Relaxed structures from a DFT study of SnCl4 adsorbed on bare α-Al2O3(0001)

They can include metastable forms and reference structures, such as a clean host or a free molecule. Learned potentials proposed many of the starting structures, and made any amorphous part.

A slab (Al56Cl4O84Sn), relaxed in r2SCAN+rVV10 with the first 35 atoms held:
145
Lattice="12.5758 0 0 -6.2879 10.891 0 0 0 28" pbc="T T F"
Al 0.001 0 5
Al 8.085 1.556 5
Al 3.594 3.112 5
Al -0.897 4.668 5
Al 7.187 6.224 5
Al 2.696 7.78 5
Al -1.796 9.335 5
O 11.002 0.59 5.137
O 1.299 1.069 5.137
O 3.871 1.453 5.137
O 6.511 2.146 5.137
O 9.383 2.625 5.137
O -0.621 3.009 5.137
O 2.019 3.702 5.137
O 4.892 4.181 5.137
O 7.464 4.565 5.137
O -2.472 5.258 5.137
O 0.401 5.737 5.137
O 2.972 6.121 5.137
O 5.612 6.814 5.137
O -4.091 7.293 5.137
O -1.519 7.677 5.137
O 1.121 8.369 5.137
O 3.994 8.848 5.137
O 6.565 9.233 5.137
O -3.37 9.925 5.137
O -0.498 10.404 5.137
O 2.074 10.789 5.137
Al 5.391 1.038 6.002
Al 0.899 2.594 6.002
Al 8.984 4.149 6.002
Al 4.492 5.705 6.002
Al 0.001 7.261 6.002
Al -4.49 8.817 6.002
Al 3.594 10.373 6.002
Al 2.699 0.518 6.283
Al 10.778 2.071 6.282
Al 6.29 3.631 6.286
Al 1.801 5.188 6.277
Al -2.698 6.746 6.281
Al 5.389 8.298 6.285
Al 0.897 9.853 6.283
O 4.276 0.063 7.282
O 6.792 0.553 7.287
O 9.596 0.936 7.295
O -0.212 1.62 7.288
O 2.303 2.111 7.283
O 5.11 2.486 7.281
O 7.878 3.169 7.299
O 10.382 3.67 7.29
O 0.616 4.045 7.271
O 3.386 4.726 7.269
O 5.897 5.228 7.274
O 8.699 5.601 7.285
O -1.124 6.291 7.272
O 1.397 6.782 7.264
O 4.204 7.152 7.265
O 6.97 7.847 7.281
O -3.094 8.344 7.281
O -0.299 8.713 7.276
O 2.475 9.405 7.279
O 4.996 9.904 7.287
O -4.776 10.274 7.286
Al -0.891 4.684 8.139
Al 8.074 1.541 8.191
Al 3.607 3.116 8.17
Al 7.182 6.225 8.173
Al 2.694 7.774 8.155
Al -1.804 9.339 8.178
Al -6.277 10.889 8.171
Al 5.392 1.036 8.593
Al 0.938 2.597 8.588
Al 8.967 4.159 8.604
Al 4.497 5.704 8.584
Al -0.009 7.273 8.579
Al -4.498 8.817 8.591
Al 3.583 10.349 8.616
O -0.607 3.239 9.428
O 2.223 3.597 9.443
O 0.201 5.645 9.438
O 2.973 6.315 9.449
O 1.284 8.254 9.435
O 3.814 8.72 9.427
O 8.399 0.138 9.517
O 11.177 0.5 9.488
O 1.074 0.99 9.516
O 3.88 1.656 9.476
O 6.701 2.023 9.485
O 9.222 2.498 9.511
O 4.723 4.083 9.473
O 7.463 4.775 9.465
O -2.294 5.117 9.503
O 5.785 6.703 9.47
O 8.297 7.198 9.469
O -1.527 7.878 9.478
O 6.561 9.457 9.481
O -3.214 9.821 9.487
O -0.685 10.306 9.481
Al 10.835 2.112 10.195
Al 1.801 5.177 10.434
Al 2.675 0.531 10.491
Al 6.316 3.619 10.472
Al -2.711 6.742 10.482
Al 5.358 8.316 10.475
Al 0.905 9.843 10.471
Al 3.608 3.113 10.742
Al -0.885 4.694 10.711
Al 7.172 6.231 10.743
Al 2.68 7.77 10.711
Al 8.123 1.512 10.828
Al -1.807 9.334 10.762
Al 6.246 10.877 10.779
O 0.617 4.223 11.504
O 2.283 9.297 11.503
O 6.96 0.436 11.643
O 2.481 2.013 11.611
O 5.13 2.692 11.616
O 7.739 3.072 11.603
O 3.192 4.63 11.618
O 6.072 5.112 11.631
O 8.696 5.817 11.599
O -1.299 6.169 11.638
O 1.56 6.654 11.58
O 4.198 7.356 11.59
O 6.771 7.761 11.61
O -2.937 8.231 11.626
O -0.29 8.904 11.618
O 5.098 9.814 11.607
O -2.208 10.86 11.627
O -0.409 1.608 11.715
O 10.508 3.484 11.658
O -4.806 10.493 11.652
Al 5.385 1.03 11.782
Al 4.49 5.704 11.798
Al 0.001 7.254 11.811
Al -4.51 8.829 11.796
O 9.606 0.987 12.03
Al 1.012 2.683 12.103
Al 8.898 4.22 12.101
Al 3.547 10.04 12.368
Sn 10.801 2.122 13.236
Cl 0.462 3.033 14.22
Cl 9.277 3.902 14.276
Cl 3.365 9.167 14.311
Cl 10.756 1.04 15.268

A slab (Al56Cl4O84Sn), relaxed in r2SCAN+rVV10 with the first 35 atoms held:
145
Lattice="12.5758 0 0 -6.2879 10.891 0 0 0 28" pbc="T T F"
Al 0.001 0 5
Al 8.085 1.556 5
Al 3.594 3.112 5
Al -0.897 4.668 5
Al 7.187 6.224 5
Al 2.696 7.78 5
Al -1.796 9.335 5
O 11.002 0.59 5.137
O 1.299 1.069 5.137
O 3.871 1.453 5.137
O 6.511 2.146 5.137
O 9.383 2.625 5.137
O -0.621 3.009 5.137
O 2.019 3.702 5.137
O 4.892 4.181 5.137
O 7.464 4.565 5.137
O -2.472 5.258 5.137
O 0.401 5.737 5.137
O 2.972 6.121 5.137
O 5.612 6.814 5.137
O -4.091 7.293 5.137
O -1.519 7.677 5.137
O 1.121 8.369 5.137
O 3.994 8.848 5.137
O 6.565 9.233 5.137
O -3.37 9.925 5.137
O -0.498 10.404 5.137
O 2.074 10.789 5.137
Al 5.391 1.038 6.002
Al 0.899 2.594 6.002
Al 8.984 4.149 6.002
Al 4.492 5.705 6.002
Al 0.001 7.261 6.002
Al -4.49 8.817 6.002
Al 3.594 10.373 6.002
Al 2.686 0.521 6.276
Al 10.782 2.076 6.285
Al 6.295 3.638 6.284
Al 1.795 5.19 6.286
Al -2.698 6.736 6.285
Al 5.392 8.297 6.287
Al 0.905 9.849 6.283
O 4.288 0.054 7.282
O 6.791 0.563 7.291
O 9.6 0.931 7.273
O -0.21 1.623 7.269
O 2.319 2.122 7.284
O 5.093 2.488 7.279
O 7.855 3.155 7.299
O 10.377 3.675 7.278
O 0.618 4.051 7.286
O 3.372 4.741 7.278
O 5.892 5.226 7.28
O 8.691 5.59 7.276
O -1.111 6.297 7.287
O 1.398 6.797 7.286
O 4.205 7.158 7.285
O 6.971 7.838 7.279
O -3.095 8.328 7.272
O -0.289 8.741 7.305
O 2.481 9.397 7.282
O 4.995 9.893 7.271
O -4.77 10.267 7.271
Al 8.118 1.536 8.193
Al 3.587 3.15 8.172
Al -0.906 4.674 8.182
Al 7.189 6.218 8.184
Al 2.7 7.784 8.187
Al -1.83 9.303 8.164
Al -6.287 10.889 8.157
Al 5.385 1.045 8.471
Al 0.887 2.61 8.603
Al 8.981 4.153 8.599
Al 4.497 5.724 8.604
Al 0.014 7.267 8.606
Al -4.508 8.796 8.61
Al 3.613 10.363 8.596
O 1.132 0.974 9.418
O -0.629 3.239 9.444
O -3.16 9.817 9.434
O 8.393 0.105 9.471
O 11.192 0.482 9.453
O 3.909 1.617 9.507
O 6.604 1.987 9.538
O 9.187 2.519 9.479
O 2.217 3.556 9.502
O 4.703 4.087 9.458
O 7.466 4.767 9.483
O -2.3 5.158 9.482
O 0.227 5.642 9.487
O 2.975 6.33 9.483
O 5.799 6.71 9.481
O 8.309 7.176 9.455
O -1.498 7.924 9.476
O 1.302 8.277 9.495
O 3.825 8.747 9.487
O 6.572 9.457 9.453
O -0.699 10.45 9.619
Al 2.645 0.479 10.318
Al 10.822 2.079 10.461
Al 6.29 3.667 10.513
Al 1.792 5.174 10.507
Al -2.71 6.76 10.495
Al 5.429 8.306 10.496
Al 0.961 9.848 10.546
Al 0.025 0.007 10.736
Al 8.15 1.551 10.81
Al 3.599 3.143 10.765
Al -0.879 4.663 10.763
Al 7.198 6.262 10.774
Al 2.723 7.764 10.77
Al -1.818 9.309 10.795
Al 5.501 1.037 11.026
O -0.347 1.553 11.528
O 5.114 2.643 11.547
O -4.7 10.483 11.539
O 4.097 0.072 11.639
O 7.007 0.446 11.605
O 9.667 1.131 11.636
O 7.708 3.093 11.611
O -2.009 3.56 11.623
O 0.636 4.206 11.627
O 3.207 4.649 11.629
O 6.07 5.135 11.638
O 8.711 5.815 11.636
O -1.288 6.204 11.619
O 1.578 6.673 11.639
O 4.24 7.356 11.641
O 6.831 7.792 11.613
O -2.968 8.258 11.607
O -0.278 8.917 11.627
O 5.209 9.797 11.631
O 2.474 1.99 11.726
O 2.346 9.29 11.654
Al 8.999 4.162 11.808
Al 0.007 7.265 11.839
Al 3.636 10.367 11.844
Al 4.502 5.706 11.89
Al 0.835 2.594 12.183
Al -4.502 8.851 12.163
Sn 3.297 0.928 13.405
Cl 0.976 1.856 14.287
Cl -4.373 9.488 14.268
Cl 4.045 2.947 14.415
Cl -1.355 10.651 14.625

A slab (Al56Cl4O84Sn), relaxed in r2SCAN+rVV10 with the first 35 atoms held:
145
Lattice="12.5758 0 0 -6.2879 10.891 0 0 0 28" pbc="T T F"
Al 0.001 0 5
Al 8.085 1.556 5
Al 3.594 3.112 5
Al -0.897 4.668 5
Al 7.187 6.224 5
Al 2.696 7.78 5
Al -1.796 9.335 5
O 11.002 0.59 5.137
O 1.299 1.069 5.137
O 3.871 1.453 5.137
O 6.511 2.146 5.137
O 9.383 2.625 5.137
O -0.621 3.009 5.137
O 2.019 3.702 5.137
O 4.892 4.181 5.137
O 7.464 4.565 5.137
O -2.472 5.258 5.137
O 0.401 5.737 5.137
O 2.972 6.121 5.137
O 5.612 6.814 5.137
O -4.091 7.293 5.137
O -1.519 7.677 5.137
O 1.121 8.369 5.137
O 3.994 8.848 5.137
O 6.565 9.233 5.137
O -3.37 9.925 5.137
O -0.498 10.404 5.137
O 2.074 10.789 5.137
Al 5.391 1.038 6.002
Al 0.899 2.594 6.002
Al 8.984 4.149 6.002
Al 4.492 5.705 6.002
Al 0.001 7.261 6.002
Al -4.49 8.817 6.002
Al 3.594 10.373 6.002
Al 2.694 0.514 6.288
Al 10.788 2.069 6.282
Al 6.281 3.634 6.274
Al 1.799 5.189 6.286
Al -2.69 6.751 6.286
Al 5.392 8.304 6.287
Al 0.894 9.846 6.282
O 4.279 0.068 7.28
O 6.784 0.55 7.268
O 9.591 0.961 7.297
O -0.212 1.62 7.282
O 2.306 2.114 7.279
O 5.109 2.491 7.279
O 7.88 3.164 7.284
O 10.387 3.673 7.294
O 0.621 4.042 7.278
O 3.386 4.734 7.278
O 5.91 5.228 7.293
O 8.69 5.592 7.275
O -1.127 6.262 7.301
O 1.395 6.785 7.279
O 4.208 7.161 7.286
O 6.962 7.85 7.272
O -3.09 8.336 7.274
O -0.295 8.701 7.275
O 2.478 9.409 7.282
O 4.985 9.912 7.278
O -4.779 10.273 7.279
Al 8.055 1.521 8.146
Al 0.005 0.002 8.19
Al 3.591 3.109 8.158
Al -0.863 4.646 8.198
Al 7.188 6.268 8.172
Al 2.686 7.789 8.177
Al -1.803 9.327 8.185
Al 8.993 4.158 8.48
Al 5.363 1.002 8.602
Al 0.913 2.581 8.599
Al 4.482 5.734 8.602
Al -0.014 7.261 8.599
Al -4.488 8.838 8.636
Al 3.615 10.377 8.602
O 6.703 2.031 9.431
O 4.719 4.078 9.442
O 8.291 7.179 9.436
O -3.167 9.837 9.447
O 8.377 0.143 9.462
O 11.175 0.503 9.492
O 1.133 0.979 9.487
O 3.908 1.689 9.507
O -0.592 3.22 9.475
O 2.213 3.594 9.465
O 7.515 4.729 9.497
O 0.202 5.63 9.485
O 2.965 6.346 9.454
O 5.806 6.667 9.506
O -1.52 7.872 9.484
O 1.287 8.267 9.476
O 3.812 8.757 9.48
O 6.548 9.454 9.451
O -0.675 10.289 9.456
O 9.178 2.656 9.613
O -2.386 5.094 9.562
Al 6.271 3.609 10.217
Al 2.704 0.489 10.515
Al 10.846 2.061 10.545
Al 1.826 5.196 10.468
Al -2.724 6.802 10.547
Al 5.419 8.31 10.519
Al 0.865 9.856 10.474
Al 3.597 3.121 10.741
Al 2.703 7.792 10.748
Al 8.082 1.513 10.755
Al -0.845 4.663 10.817
Al 7.207 6.318 10.78
Al -1.838 9.338 10.776
Al -6.235 10.854 10.784
Al 9.085 4.163 11.073
O 6.926 0.476 11.588
O 9.594 1.137 11.637
O 7.68 3.142 11.61
O -1.982 3.547 11.618
O 0.681 4.234 11.637
O 3.251 4.663 11.555
O 8.684 5.761 11.58
O -1.284 6.203 11.626
O 1.578 6.681 11.623
O 4.213 7.37 11.625
O 6.819 7.803 11.618
O -2.98 8.257 11.603
O -0.291 8.933 11.632
O 2.287 9.326 11.609
O 5.165 9.795 11.635
O -4.729 10.426 11.595
O -2.17 10.882 11.623
O -0.35 1.504 11.651
O 2.526 2.02 11.657
O 5.209 2.718 11.678
O 6.033 5.114 11.678
Al 0.001 7.279 11.814
Al 3.598 10.371 11.825
Al 0.94 2.575 11.851
Al 5.386 0.976 12.134
Al 4.412 5.77 12.13
Al -4.49 8.834 12.3
Sn 6.451 3.723 13.153
Cl 5.756 1.582 14.298
Cl 4.658 5.105 14.286
Cl -4.502 8.84 14.429
Cl 8.085 4.29 14.659
